Relaxed point defects in Cu2CdSiTeSe3 (Cm)

Each is one defect in a periodic cell, named by the atoms that it adds and removes. Nearby atoms may have rearranged, and its site needn't be the most stable one. Unless it was free, the lattice is the bulk crystal's, which may come from another functional.

Cu in place of one Se atom (Cd6Cu13Se17Si6Te6, charge -1), loosely relaxed in r2SCAN+rVV10:
48
Lattice="-4.0267 -8.2027 5.53 4.0267 -8.2027 -5.53 8.3474 -4.1014 5.5269" pbc="T T T"
Se 4.242 -12.246 -1.414
Te 4.081 -8.208 -1.414
Te 8.011 -11.956 -1.24
Cu 4.113 -6.067 -0.061
Cu 4.105 -14.211 -0.034
Cu 4.109 -10.297 0.01
Cu 0.069 -6.248 -0.001
Cu 0.083 -14.44 0.096
Cu 0.109 -1.908 0.089
Cu 7.989 -9.494 0.154
Se 6.294 -14.505 0.978
Se 2.052 -10.543 1.249
Se 10.249 -10.541 1.185
Se 10.361 -14.139 1.256
Se 2.112 -5.87 1.275
Se 2.129 -14.307 1.368
Se 6.076 -10.076 1.429
Se 6.056 -6.323 1.392
Se 2.124 -2.099 1.385
Si 5.864 -16.434 2.185
Si 2.026 -12.404 2.639
Cd 2.176 -8.217 2.615
Cd 6.32 -12.464 2.732
Si 10.363 -12.306 2.678
Si 6.102 -8.186 2.743
Si 2.04 -4.002 2.665
Cd 3.004 -16.376 3.315
Se 0.173 -12.337 4.034
Te 7.951 -16.478 4.149
Se 8.569 -12.33 4.167
Te -0.142 -8.209 4.162
Se 4.339 -8.184 4.198
Te 8.157 -8.168 4.222
Cu 5.387 -16.416 4.333
Te 3.976 -12.641 4.259
Cu 4.375 -10.33 5.35
Cu 4.388 -6.053 5.376
Cu 8.35 -14.345 5.5
Cu 0.037 -10.413 5.461
Cu 3.98 -15.069 5.657
Se 2.245 -10.133 6.464
Se 6.202 -14.087 6.686
Se 6.316 -10.458 6.756
Cd 6.329 -16.414 7.994
Si 6.218 -12.301 8.16
Cd 2.245 -12.16 8.223
Cd 6.331 -8.196 8.188
Se 4.466 -12.278 9.667

Cu in place of one Se atom (Cd6Cu13Se17Si6Te6, charge -3), loosely relaxed in r2SCAN+rVV10:
48
Lattice="-4.0267 -8.2027 5.53 4.0267 -8.2027 -5.53 8.3474 -4.1014 5.5269" pbc="T T T"
Te 3.93 -8.247 -1.374
Se 4.399 -12.273 -1.347
Te 8.079 -11.906 -1.184
Cu 7.261 -9.493 -0.258
Cu 4.08 -6.003 -0.153
Cu 0.151 -6.212 -0.105
Cu 0.185 -1.987 -0.13
Cu 0.107 -14.428 0.046
Cu 4.125 -10.328 0.042
Cu 0.14 -10.207 0.049
Cu 4.233 -14.195 0.108
Se 6.376 -14.514 1.178
Se 10.493 -14.186 1.159
Se 10.371 -10.648 1.151
Se 2.151 -2.25 1.24
Se 2.134 -14.166 1.302
Se 2.121 -5.912 1.306
Se 2.127 -10.528 1.372
Se 5.955 -10.13 1.595
Se 5.821 -6.306 1.567
Si 6.262 -16.386 2.609
Si 10.358 -12.357 2.592
Si -1.912 -8.136 2.628
Cd -1.751 -4.071 2.623
Cd 2.236 -8.215 2.706
Si 2.141 -4.033 2.685
Si 1.976 -12.394 2.77
Cd 2.501 -16.427 2.934
Cd 6.267 -12.517 2.915
Si 6.057 -8.206 2.865
Se 0.044 -12.305 3.95
Te 8.304 -8.208 3.989
Te 8.346 -16.421 4.126
Cu 4.738 -16.339 4.116
Se 8.601 -12.347 4.124
Te -0.029 -8.168 4.296
Te 3.918 -12.729 4.411
Se 4.344 -8.222 4.363
Cu 3.138 -15.174 5.296
Cu 0.21 -10.474 5.482
Cu 4.375 -10.39 5.536
Cu 4.388 -6.037 5.483
Cd 5.152 -16.374 6.695
Se 6.416 -13.927 6.702
Se 6.46 -10.404 6.732
Se 2.296 -10.051 6.684
Cd 2.362 -12.125 8.326
Se 4.635 -12.258 9.635

Cu in place of one Se atom (Cd6Cu13Se17Si6Te6, charge -2, atomic moments summing to 0.6 μB), loosely relaxed in r2SCAN+rVV10:
48
Lattice="-4.0267 -8.2027 5.53 4.0267 -8.2027 -5.53 8.3474 -4.1014 5.5269" pbc="T T T"
Se 4.364 -12.273 -1.359
Te 3.965 -8.207 -1.328
Te 8.049 -11.908 -1.17
Cu 7.308 -9.496 -0.191
Cu 0.135 -6.194 -0.08
Cu 4.113 -5.948 -0.108
Cu 0.179 -1.957 -0.053
Cu 0.162 -14.449 0.018
Cu 4.231 -14.232 0.04
Cu 4.173 -10.332 0.032
Cu 0.16 -10.22 0.002
Se 6.361 -14.518 1.136
Se 10.414 -10.628 1.127
Se 10.48 -14.176 1.203
Se 2.168 -14.199 1.301
Se 2.139 -10.542 1.33
Cd 9.187 -8.185 1.286
Se 2.122 -5.891 1.307
Se 2.167 -2.21 1.279
Se 5.964 -10.13 1.623
Se 5.859 -6.294 1.571
Si 6.201 -16.41 2.499
Si 10.385 -12.323 2.605
Si 1.976 -12.394 2.745
Cd 2.221 -8.219 2.675
Cd -1.819 -4.086 2.654
Si 2.118 -4.027 2.689
Cd 2.522 -16.415 2.949
Cd 6.295 -12.551 2.914
Si 6.041 -8.193 2.878
Se 0.043 -12.31 3.924
Te 8.285 -8.173 4.034
Cu 4.792 -16.377 4.139
Te 8.226 -16.445 4.12
Se 8.628 -12.32 4.135
Te -0.057 -8.208 4.254
Te 3.922 -12.711 4.39
Se 4.319 -8.204 4.354
Cu 3.225 -15.144 5.333
Cu 0.181 -10.491 5.463
Cu 4.381 -10.373 5.517
Cu 4.403 -6.034 5.491
Se 2.278 -10.077 6.626
Se 6.42 -13.964 6.656
Se 6.434 -10.415 6.742
Si 6.393 -12.274 8.133
Cd 2.328 -12.099 8.33
Se 4.609 -12.284 9.618

Cu in place of one Te atom (Cd6Cu13Se18Si6Te5, charge +1), relaxed in r2SCAN+rVV10:
48
Lattice="-4.0267 -8.2027 5.53 4.0267 -8.2027 -5.53 8.3474 -4.1014 5.5269" pbc="T T T"
Si 2.071 -8.208 -2.767
Cd 5.928 -8.203 -2.635
Se 4.229 -12.255 -1.428
Cu 3.713 -8.179 -1.151
Cu 4.077 -14.22 -0.007
Cu 4.165 -10.385 0.048
Cu 8.298 -10.147 0.018
Cu 0.03 -1.944 0.028
Cu 4.161 -5.986 0.064
Se 6.139 -14.581 1.234
Se 2.046 -10.467 1.183
Se 6.184 -9.983 1.197
Se 6.185 -6.406 1.177
Se 2.055 -5.931 1.191
Se 2.027 -14.196 1.288
Se 10.359 -14.106 1.283
Se 10.338 -10.529 1.263
Se 2.047 -2.222 1.312
Si 6.081 -16.42 2.642
Si 2.02 -12.318 2.628
Cd 6.315 -12.302 2.628
Cd 2.146 -8.202 2.642
Si 6.102 -8.186 2.667
Si 2.024 -4.089 2.661
Se 4.298 -16.417 4.135
Se 0.198 -12.343 4.077
Se 8.539 -12.293 4.126
Se 4.335 -8.17 4.147
Te 8.055 -16.422 4.209
Te 3.984 -12.294 4.19
Te -0.154 -8.209 4.205
Te 8.084 -8.196 4.208
Te 3.993 -4.123 4.228
Cu 8.351 -18.584 5.52
Cu 4.262 -14.458 5.496
Cu 8.332 -14.231 5.485
Cu 0.049 -10.399 5.509
Cu 8.326 -10.376 5.509
Cu 4.203 -10.133 5.524
Cu 4.24 -6.254 5.611
Se 2.119 -10.03 6.738
Se 6.284 -14.124 6.75
Se 6.255 -10.479 6.753
Cd 6.327 -16.418 8.116
Cd 2.253 -12.298 8.144
Cd 6.319 -8.206 8.149
Si 6.216 -12.302 8.174
Se 4.44 -12.322 9.644

Cu in place of one Te atom (Cd6Cu13Se18Si6Te5, charge -1), relaxed in r2SCAN+rVV10:
48
Lattice="-4.0267 -8.2027 5.53 4.0267 -8.2027 -5.53 8.3474 -4.1014 5.5269" pbc="T T T"
Cd 5.831 -8.192 -1.986
Se 4.325 -12.245 -1.463
Cu 3.47 -8.165 -1.26
Cu 4.365 -10.185 -0.202
Cu 4.408 -6.183 -0.169
Cu 8.325 -10.128 -0.081
Cu 4.03 -14.212 -0.046
Cu 0.043 -14.449 0.079
Cu 0.044 -1.903 0.101
Se 2.179 -10.476 1.037
Se 2.208 -5.958 1.028
Se 6.163 -14.636 1.143
Se 10.27 -14.099 1.222
Se 10.285 -10.549 1.219
Se 6.283 -10.009 1.233
Se 6.301 -6.369 1.285
Se 2.072 -14.259 1.364
Se 2.075 -2.143 1.368
Cd 6.139 -12.364 2.529
Si 2.024 -12.311 2.544
Cd 2.209 -8.213 2.478
Si 2.084 -4.103 2.528
Si 6.163 -16.423 2.611
Si 6.198 -8.209 2.678
Si 10.194 -12.325 2.785
Se 4.429 -16.369 4.103
Se 0.234 -12.357 4.053
Se 8.243 -12.309 4.051
Te -0.053 -8.204 4.142
Se 4.364 -8.21 4.075
Te 8.146 -16.448 4.175
Te 3.934 -12.274 4.188
Te 4.011 -4.117 4.155
Te 8.148 -8.162 4.266
Cu 4.317 -14.436 5.503
Cu 8.388 -14.237 5.454
Cu 0.018 -10.393 5.49
Cu 8.376 -10.397 5.481
Cu 4.264 -10.123 5.543
Cu 4.243 -6.266 5.477
Se 2.15 -10.052 6.727
Se 6.345 -14.138 6.769
Se 6.314 -10.473 6.777
Cd 6.345 -16.485 8.101
Cd 6.414 -8.143 8.135
Cd 2.339 -12.274 8.213
Si 6.27 -12.31 8.181
Se 4.526 -12.288 9.695

Cu in place of one Te atom (Cd6Cu13Se18Si6Te5, charge -3), loosely relaxed in r2SCAN+rVV10:
48
Lattice="-4.0267 -8.2027 5.53 4.0267 -8.2027 -5.53 8.3474 -4.1014 5.5269" pbc="T T T"
Cd 2.047 -4.192 -2.812
Cd 5.673 -8.101 -2.088
Se 4.209 -12.073 -1.316
Cu 3.365 -8.259 -1.146
Cu 3.975 -14.281 -0.148
Cu 4.492 -6.476 -0.076
Cu 0.036 -10.12 0.016
Cu 4.408 -10.063 0.032
Cu 8.331 -10.109 -0.036
Cu 0.022 -14.458 0.082
Cu -0.024 -6.342 0.068
Cu -0.013 -1.875 0.122
Se 10.147 -14.117 1.149
Se 6.085 -14.598 1.182
Se 2.033 -10.753 1.217
Se 2.03 -5.655 1.195
Se 10.281 -10.516 1.266
Se 2.064 -14.428 1.357
Se 6.358 -10.008 1.37
Se 6.359 -6.361 1.38
Se 2.031 -1.898 1.39
Cd 3.002 -8.195 1.463
Si 6.103 -16.403 2.643
Si 1.871 -12.521 2.643
Si 1.897 -3.865 2.586
Cd 6.12 -12.375 2.674
Si 10.259 -12.378 2.75
Si 6.209 -8.185 2.793
Te 0.106 -8.19 3.916
Se 4.251 -8.25 3.991
Se 4.354 -16.373 4.104
Se 8.292 -12.316 4.098
Te 8.097 -16.422 4.206
Te 3.856 -12.34 4.24
Te 3.887 -4.061 4.18
Se 0.171 -12.515 4.275
Te 8.138 -8.191 4.37
Cu -0.066 -10.29 5.414
Cu 4.092 -6.301 5.387
Cu 4.173 -10.129 5.525
Cu 4.357 -14.476 5.553
Se 2.071 -10.014 6.729
Se 6.212 -10.475 6.805
Se 6.334 -14.169 6.854
Si 6.283 -12.304 8.241
Cd 2.223 -12.221 8.228
Cd 6.379 -8.115 8.165
Se 4.458 -12.281 9.67

Cu in place of one Te atom (Cd6Cu13Se18Si6Te5, charge -2, atomic moments summing to 0.6 μB), loosely relaxed in r2SCAN+rVV10:
48
Lattice="-4.0267 -8.2027 5.53 4.0267 -8.2027 -5.53 8.3474 -4.1014 5.5269" pbc="T T T"
Cd 5.62 -8.075 -2.159
Se 4.206 -12.12 -1.326
Cu 3.337 -8.298 -1.075
Cu 4.015 -14.289 -0.091
Cu 8.288 -10.109 -0.056
Cu 4.424 -6.403 -0.072
Cu 0.023 -14.437 0.069
Cu -0.004 -1.893 0.099
Cu 4.215 -10.204 0.197
Se 10.172 -14.149 1.13
Se 6.104 -14.591 1.207
Se 1.988 -10.671 1.225
Se 10.275 -10.527 1.222
Se 2.035 -5.663 1.151
Se 6.306 -10.017 1.336
Se 2.05 -14.357 1.365
Se 6.331 -6.363 1.359
Se 1.995 -1.953 1.434
Cd 3.049 -8.142 1.571
Si 6.07 -16.41 2.643
Si 1.919 -3.92 2.622
Si 1.925 -12.459 2.661
Cd 6.224 -12.364 2.687
Si 10.348 -12.388 2.68
Si 6.224 -8.194 2.769
Te 0.099 -8.192 3.949
Se 4.287 -8.253 4.01
Se 4.297 -16.374 4.093
Se 8.423 -12.303 4.099
Te 8.072 -16.421 4.189
Se 0.197 -12.469 4.25
Te 3.915 -12.33 4.222
Te 3.909 -4.082 4.179
Te 8.175 -8.189 4.313
Cu 4.099 -6.303 5.401
Cu 4.322 -14.477 5.539
Cu 8.326 -14.222 5.503
Cu -0.076 -10.276 5.461
Cu 4.166 -10.146 5.535
Cu 8.303 -10.415 5.564
Se 2.063 -10.023 6.732
Se 6.313 -14.157 6.832
Se 6.222 -10.477 6.791
Cd 6.403 -16.497 8.183
Si 6.295 -12.302 8.239
Cd 2.255 -12.228 8.238
Cd 6.369 -8.139 8.16
Se 4.481 -12.277 9.685

Cu in place of one Cd atom (Cd5Cu13Se18Si6Te6, charge -1), relaxed in r2SCAN+rVV10:
48
Lattice="-4.0267 -8.2027 5.53 4.0267 -8.2027 -5.53 8.3474 -4.1014 5.5269" pbc="T T T"
Te 4.061 -8.2 -1.454
Se 4.269 -12.307 -1.41
Cu 4.15 -10.316 -0.061
Cu 4.156 -6.073 -0.068
Cu 0.068 -14.45 0.04
Cu 4.09 -14.248 0.015
Cu 0.038 -10.136 0.01
Cu 8.282 -10.074 -0.031
Cu 0.042 -6.249 -0.012
Cu 0.063 -1.923 0.039
Se 6.177 -14.587 1.225
Se 10.322 -14.128 1.225
Se 2.094 -10.527 1.21
Se 10.319 -10.479 1.219
Se 6.204 -10.026 1.231
Se 6.194 -6.371 1.224
Se 2.102 -5.883 1.204
Se 2.085 -14.282 1.342
Se 2.065 -2.133 1.344
Cu 2.171 -16.422 2.631
Si 2.031 -12.373 2.629
Cd 6.326 -12.311 2.645
Cd 2.171 -8.205 2.576
Si 6.155 -8.196 2.64
Si 2.024 -4.042 2.629
Si 6.068 -16.409 2.662
Si 10.344 -12.301 2.658
Se 4.199 -16.405 3.996
Se 0.253 -12.275 4.124
Se 8.545 -12.299 4.123
Se 4.363 -8.196 4.101
Te 8.071 -16.409 4.214
Te 4.007 -12.311 4.201
Te -0.124 -8.208 4.172
Te 8.128 -8.182 4.209
Te 3.988 -4.084 4.216
Cu 4.234 -14.523 5.474
Cu 4.242 -10.134 5.523
Cu 4.233 -6.26 5.518
Cu 0.058 -10.344 5.563
Se 6.285 -14.132 6.74
Se 6.299 -10.472 6.751
Se 2.159 -10.021 6.752
Cd 6.411 -16.413 8.162
Cd 2.262 -12.295 8.168
Si 6.236 -12.306 8.164
Cd 6.371 -8.191 8.189
Se 4.468 -12.288 9.65

Cu in place of one Si atom (Cd6Cu13Se18Si5Te6, charge -3), loosely relaxed in r2SCAN+rVV10:
48
Lattice="-4.0267 -8.2027 5.53 4.0267 -8.2027 -5.53 8.3474 -4.1014 5.5269" pbc="T T T"
Se 4.274 -12.245 -1.464
Te 3.892 -8.213 -1.344
Cu 0.074 -14.432 0.002
Cu 4.2 -14.169 -0.032
Cu 4.133 -10.352 0.015
Cu 0.064 -10.188 -0.014
Cu 8.215 -10.148 0.048
Cu 4.115 -6.045 -0.005
Cu 0.032 -1.926 0.004
Se 6.2 -14.585 1.14
Se 10.322 -14.153 1.227
Se 10.316 -10.55 1.196
Se 2.049 -5.932 1.247
Se 2.087 -2.248 1.219
Se 2.126 -14.173 1.251
Se 2.086 -10.469 1.293
Se 6.158 -10.059 1.302
Se 6.138 -6.367 1.279
Cd 6.286 -12.463 2.527
Cu 6.085 -16.425 2.644
Si 2.049 -12.349 2.65
Si 2.047 -4.066 2.637
Si 10.248 -12.338 2.652
Cd 2.184 -8.202 2.727
Si 6.117 -8.206 2.655
Cd 2.318 -16.409 2.788
Cd 10.315 -16.405 2.752
Se 0.199 -12.348 4.043
Se 8.467 -12.311 4.121
Te 4.038 -4.063 4.146
Te 8.071 -16.419 4.228
Te 4.02 -12.339 4.184
Te -0.156 -8.192 4.225
Se 4.393 -8.188 4.181
Te 8.147 -8.188 4.16
Se 4.373 -16.42 4.265
Cu 0.135 -10.42 5.473
Cu 8.345 -10.353 5.503
Cu 4.206 -10.18 5.52
Cu 4.221 -6.191 5.51
Cu 4.185 -14.476 5.557
Se 6.299 -14.087 6.725
Se 2.143 -10.046 6.653
Se 6.277 -10.459 6.76
Cd 6.381 -16.424 8.023
Cd 2.293 -12.167 8.038
Si 6.238 -12.289 8.175
Se 4.449 -12.294 9.638

Cu in place of one Si atom (Cd6Cu13Se18Si5Te6, charge -2, atomic moments summing to 0.8 μB), loosely relaxed in r2SCAN+rVV10:
48
Lattice="-4.0267 -8.2027 5.53 4.0267 -8.2027 -5.53 8.3474 -4.1014 5.5269" pbc="T T T"
Se 4.269 -12.253 -1.453
Te 3.883 -8.217 -1.334
Cu 0.078 -14.433 0.009
Cu 4.198 -14.174 -0.032
Cu 4.14 -10.357 0.016
Cu 0.069 -10.187 0
Cu 4.12 -6.05 -0.002
Cu 0.036 -1.921 0.005
Cu 8.219 -10.131 0.057
Se 6.202 -14.599 1.121
Se 10.325 -14.154 1.228
Se 10.32 -10.542 1.2
Se 2.052 -5.936 1.245
Se 2.094 -2.258 1.22
Se 2.125 -14.169 1.257
Se 2.092 -10.47 1.291
Se 6.164 -10.065 1.3
Se 6.145 -6.362 1.279
Cd 6.285 -12.466 2.549
Cu 6.084 -16.422 2.641
Si 2.036 -4.077 2.636
Si 2.041 -12.341 2.653
Si 10.249 -12.338 2.651
Cd 2.176 -8.2 2.717
Si 6.135 -8.206 2.654
Cd 2.272 -16.419 2.766
Se 0.203 -12.346 4.059
Se 8.465 -12.323 4.12
Se 4.35 -16.419 4.235
Te 8.076 -16.418 4.228
Te 4.021 -12.343 4.198
Te -0.169 -8.188 4.219
Se 4.399 -8.179 4.158
Te 8.145 -8.191 4.177
Te 4.034 -4.051 4.163
Cu 0.147 -10.407 5.459
Cu 8.345 -10.363 5.502
Cu 4.218 -10.166 5.502
Cu 4.226 -6.192 5.508
Cu 4.184 -14.488 5.557
Se 2.157 -10.027 6.636
Se 6.298 -14.098 6.724
Se 6.279 -10.457 6.758
Cd 6.384 -16.423 8.042
Cd 2.289 -12.163 8.056
Si 6.229 -12.29 8.165
Cd 6.293 -8.204 8.275
Se 4.447 -12.285 9.641

Cd in place of one Se atom (Cd7Cu12Se17Si6Te6, charge +2), relaxed in r2SCAN+rVV10:
48
Lattice="-4.0267 -8.2027 5.53 4.0267 -8.2027 -5.53 8.3474 -4.1014 5.5269" pbc="T T T"
Cd 6.209 -8.345 -2.849
Se 4.246 -12.216 -1.413
Te 3.902 -8.112 -1.359
Cu 4.508 -14.251 -0.262
Cu 4.141 -10.26 0.001
Cu 0.042 -10.12 0.018
Cu 8.262 -10.082 -0.029
Cu 0.058 -6.274 -0.005
Cu 4.177 -5.948 -0.043
Cu 0.008 -2.022 0.036
Cd 2.009 -14.248 0.865
Se 10.311 -14.088 1.2
Se 2.078 -10.408 1.212
Se 6.199 -9.984 1.208
Se 6.201 -6.359 1.2
Se 2.099 -5.904 1.212
Se 2.056 -2.312 1.214
Se 6.249 -14.529 1.287
Se 10.267 -10.406 1.278
Si 6.139 -16.398 2.645
Si 10.255 -12.288 2.633
Si 6.138 -8.167 2.631
Si 2.043 -12.219 2.652
Cd 6.305 -12.206 2.665
Cd 2.153 -8.132 2.655
Si 2.031 -4.114 2.668
Se 4.366 -16.334 4.119
Se 8.502 -12.304 4.123
Se 0.262 -12.209 4.105
Se 4.357 -8.165 4.101
Te 8.144 -16.378 4.215
Te 4 -12.245 4.208
Te 8.097 -8.228 4.201
Te 3.999 -4.063 4.211
Te -0.192 -8.221 4.255
Cu 7.945 -18.659 5.198
Cu 4.255 -14.398 5.51
Cu 4.288 -10.071 5.526
Cu 4.241 -6.233 5.495
Cu 0.128 -10.358 5.615
Se 6.309 -14.09 6.747
Se 6.319 -10.451 6.742
Se 2.21 -10.003 6.744
Cd 2.233 -12.307 8.127
Si 6.214 -12.267 8.146
Cd 6.391 -8.162 8.104
Cd 6.38 -16.318 8.211
Se 4.446 -12.414 9.637

Cd in place of one Se atom (Cd7Cu12Se17Si6Te6, charge -2), loosely relaxed in r2SCAN+rVV10:
48
Lattice="-4.0267 -8.2027 5.53 4.0267 -8.2027 -5.53 8.3474 -4.1014 5.5269" pbc="T T T"
Te 4.096 -8.255 -1.54
Se 4.371 -12.293 -1.436
Cu 4.035 -6.08 -0.232
Cu 4.06 -10.31 -0.095
Cu 4.161 -14.18 0.03
Cu 0.073 -1.91 -0.006
Cu 8.057 -10.51 0.385
Se 6.255 -14.555 1.133
Se 10.343 -14.193 1.183
Se 2.053 -14.14 1.207
Se 10.276 -10.652 1.233
Se 2.013 -10.474 1.172
Se 2.08 -5.969 1.177
Se 2.106 -2.271 1.197
Se 5.941 -6.372 1.304
Se 5.985 -10.112 1.357
Si 5.917 -16.41 2.598
Si 1.947 -12.329 2.56
Cd 2.17 -8.231 2.589
Si 2.07 -4.094 2.558
Cd 6.326 -12.44 2.678
Si 10.334 -12.442 2.688
Si 6.09 -8.224 2.684
Cd -1.887 -4.078 2.698
Cd 2.823 -16.389 2.842
Se 0.094 -12.306 3.935
Te 8.13 -16.423 4.06
Te 3.938 -12.377 4.145
Se 8.518 -12.329 4.133
Te 8.131 -8.171 4.141
Te 4.082 -4.033 4.093
Te -0.081 -8.157 4.234
Se 4.327 -8.208 4.153
Cd 4.598 -16.387 4.957
Cu 0.13 -10.432 5.432
Cu 4.279 -6.188 5.443
Cu 8.332 -18.482 5.518
Cu 8.297 -14.321 5.459
Cu 8.384 -10.333 5.464
Cu 4.296 -10.204 5.472
Cu 4.03 -14.085 5.998
Se 2.196 -10.051 6.62
Se 6.33 -10.4 6.735
Se 6.273 -13.954 6.771
Cd 6.221 -16.418 7.809
Cd 2.41 -12.231 8.069
Si 6.312 -12.165 8.209
Se 4.515 -12.246 9.663

Cd in place of one Se atom (Cd7Cu12Se17Si6Te6, charge -4), loosely relaxed in r2SCAN+rVV10:
48
Lattice="-4.0267 -8.2027 5.53 4.0267 -8.2027 -5.53 8.3474 -4.1014 5.5269" pbc="T T T"
Cd 2.137 -12.267 -2.74
Te 4.109 -8.313 -1.558
Se 4.421 -12.313 -1.45
Cu 4.067 -6.117 -0.263
Cu 4.128 -10.346 -0.06
Cu 0.058 -1.976 -0.038
Cu 0.021 -14.329 0.116
Cu 4.173 -14.163 0.063
Cu 8.108 -10.458 0.084
Se 6.328 -14.373 1.099
Se 10.341 -14.268 1.177
Se 10.273 -10.731 1.203
Se 2.067 -10.487 1.208
Se 2.089 -6.022 1.156
Se 2.08 -2.361 1.184
Se 2.104 -14.205 1.293
Se 6.098 -10.255 1.319
Se 5.885 -6.506 1.336
Si 1.99 -12.354 2.591
Si 5.999 -8.355 2.618
Cd 2.257 -8.24 2.619
Si 2.16 -4.167 2.561
Si 5.83 -16.073 2.659
Si 10.358 -12.49 2.654
Cd 6.321 -12.427 2.814
Si -1.969 -8.001 2.79
Cd 2.881 -16.631 2.915
Se 0.073 -12.33 3.892
Te 4.278 -4.082 3.897
Te 8.13 -16.398 4.132
Te 8.084 -8.212 4.073
Se 8.582 -12.35 4.166
Te 3.921 -12.346 4.239
Se 4.352 -8.335 4.23
Te 0.02 -8.156 4.273
Cd 4.583 -16.174 5.057
Cu 4.316 -6.183 5.312
Cu 0.088 -10.479 5.412
Cu 8.321 -14.304 5.548
Cu 8.366 -10.325 5.463
Cu 4.134 -10.262 5.783
Cu 3.993 -13.889 6.25
Se 6.331 -10.348 6.793
Se 1.99 -9.753 6.772
Se 6.318 -13.877 6.869
Cd 6.059 -16.44 7.617
Cd 2.884 -12.091 7.763
Se 4.666 -12.202 9.86

Cd in place of one Se atom (Cd7Cu12Se17Si6Te6, charge +1, atomic moments summing to 0.6 μB), relaxed in r2SCAN+rVV10:
48
Lattice="-4.0267 -8.2027 5.53 4.0267 -8.2027 -5.53 8.3474 -4.1014 5.5269" pbc="T T T"
Se 4.251 -12.226 -1.385
Te 3.934 -8.111 -1.376
Cu 4.474 -14.275 -0.242
Cu 4.155 -10.246 -0.002
Cu 0.044 -10.113 0.017
Cu 8.274 -10.079 -0.027
Cu 0.05 -6.276 -0.007
Cu 4.163 -5.946 -0.04
Cu 0.006 -2.012 0.038
Cd 1.98 -14.263 0.927
Se 10.317 -14.088 1.219
Se 2.091 -10.342 1.207
Se 6.208 -9.989 1.215
Se 6.191 -6.369 1.195
Se 2.094 -5.918 1.22
Se 2.043 -2.344 1.232
Se 6.245 -14.533 1.294
Se 10.283 -10.413 1.274
Cd 2.19 -16.492 2.566
Si 10.273 -12.282 2.648
Si 2.008 -12.207 2.592
Si 6.141 -8.172 2.635
Si 6.136 -16.395 2.669
Cd -1.934 -12.218 2.697
Cd 6.273 -12.214 2.681
Cd 2.177 -8.136 2.662
Si 2.02 -4.129 2.672
Se 4.348 -16.341 4.114
Se 8.495 -12.302 4.11
Se 0.266 -12.186 4.129
Se 4.376 -8.156 4.125
Te 8.156 -16.39 4.232
Te 3.97 -12.247 4.195
Te -0.169 -8.232 4.221
Te 8.106 -8.226 4.195
Te 4.002 -4.061 4.206
Cu 7.957 -18.691 5.185
Cu 4.248 -14.398 5.51
Cu 4.281 -10.094 5.52
Cu 4.247 -6.216 5.512
Cu 0.115 -10.336 5.634
Se 6.305 -14.098 6.732
Se 6.318 -10.447 6.751
Se 2.206 -9.985 6.751
Cd 2.223 -12.302 8.102
Si 6.231 -12.277 8.138
Cd 6.399 -8.165 8.129
Se 4.438 -12.437 9.592

Cd in place of one Se atom (Cd7Cu12Se17Si6Te6, charge -1, atomic moments summing to 0.6 μB), relaxed in r2SCAN+rVV10:
48
Lattice="-4.0267 -8.2027 5.53 4.0267 -8.2027 -5.53 8.3474 -4.1014 5.5269" pbc="T T T"
Se 4.293 -12.269 -1.473
Te 4.143 -8.243 -1.512
Cu 4.045 -6.086 -0.195
Cu 4.061 -10.316 -0.088
Cu 4.178 -14.177 -0.037
Cu 0.064 -1.931 0.015
Cu 8.088 -10.516 0.437
Se 6.257 -14.538 1.082
Se 10.355 -14.183 1.228
Se 2.076 -14.146 1.171
Se 2.006 -10.49 1.159
Se 2.077 -5.946 1.184
Se 2.118 -2.257 1.199
Se 10.311 -10.601 1.262
Se 5.955 -6.351 1.323
Se 5.996 -10.097 1.365
Si 5.798 -16.423 2.441
Si 1.996 -12.336 2.556
Cd 2.186 -8.23 2.578
Si 2.04 -4.085 2.578
Cd 2.832 -16.385 2.705
Cd 6.41 -12.439 2.655
Si 10.379 -12.403 2.698
Si 6.097 -8.21 2.688
Se 0.181 -12.317 3.983
Te 7.904 -16.425 4.08
Te 4.006 -12.402 4.115
Te 4.053 -4.014 4.12
Se 8.573 -12.325 4.158
Te -0.083 -8.174 4.201
Se 4.339 -8.193 4.157
Te 8.124 -8.181 4.16
Cd 4.528 -16.399 4.963
Cu 0.135 -10.417 5.428
Cu 4.332 -10.227 5.415
Cu 4.323 -6.171 5.444
Cu 8.346 -18.491 5.494
Cu 8.285 -14.322 5.454
Cu 8.365 -10.339 5.489
Cu 4.033 -14.08 5.986
Se 2.223 -10.075 6.564
Se 6.267 -14.006 6.788
Se 6.31 -10.419 6.759
Cd 6.315 -16.412 7.976
Cd 2.379 -12.203 8.102
Si 6.286 -12.203 8.213
Cd 6.301 -8.193 8.262
Se 4.498 -12.268 9.671

Cd in place of one Se atom (Cd7Cu12Se17Si6Te6, charge -3, atomic moments summing to 0.5 μB), loosely relaxed in r2SCAN+rVV10:
48
Lattice="-4.0267 -8.2027 5.53 4.0267 -8.2027 -5.53 8.3474 -4.1014 5.5269" pbc="T T T"
Cd 6.904 -8.954 -2.189
Te 4.056 -8.232 -1.6
Se 4.417 -12.301 -1.439
Cu 4.027 -6.072 -0.253
Cu 7.981 -10.359 -0.112
Cu 4.096 -10.285 -0.11
Cu 0.083 -1.906 -0.054
Cu 4.153 -14.128 0.127
Cu 0.007 -14.295 0.167
Se 6.342 -14.414 1.107
Se 10.163 -10.659 1.135
Se 10.36 -14.228 1.163
Se 2.056 -10.501 1.184
Se 5.919 -6.543 1.249
Se 2.07 -6.052 1.154
Se 2.098 -2.364 1.174
Se 6.063 -10.245 1.316
Se 2.097 -14.235 1.37
Si 2.12 -4.199 2.534
Si 5.931 -16.153 2.628
Si 1.989 -12.354 2.59
Si 10.3 -12.426 2.599
Cd 2.182 -8.277 2.624
Si 6.075 -8.345 2.61
Cd -1.875 -4.044 2.739
Cd 6.292 -12.431 2.791
Si -1.982 -7.956 2.793
Se 0.102 -12.284 3.937
Te 4.228 -4.175 3.917
Te 8.135 -16.387 4.125
Se 8.553 -12.332 4.147
Se 4.355 -8.299 4.136
Te 8.128 -8.182 4.09
Te 3.919 -12.366 4.24
Te -0.016 -8.109 4.316
Cd 4.791 -16.119 5.083
Cu 4.335 -6.242 5.356
Cu 8.3 -14.284 5.536
Cu 0.143 -10.419 5.454
Cu 8.355 -10.317 5.455
Cu 4.22 -10.205 5.604
Cu 4.014 -13.904 6.259
Se 2.12 -9.843 6.734
Se 6.325 -10.331 6.776
Se 6.312 -13.851 6.893
Cd 6.233 -16.415 7.727
Cd 2.723 -12.197 7.859
Se 4.604 -12.142 9.811
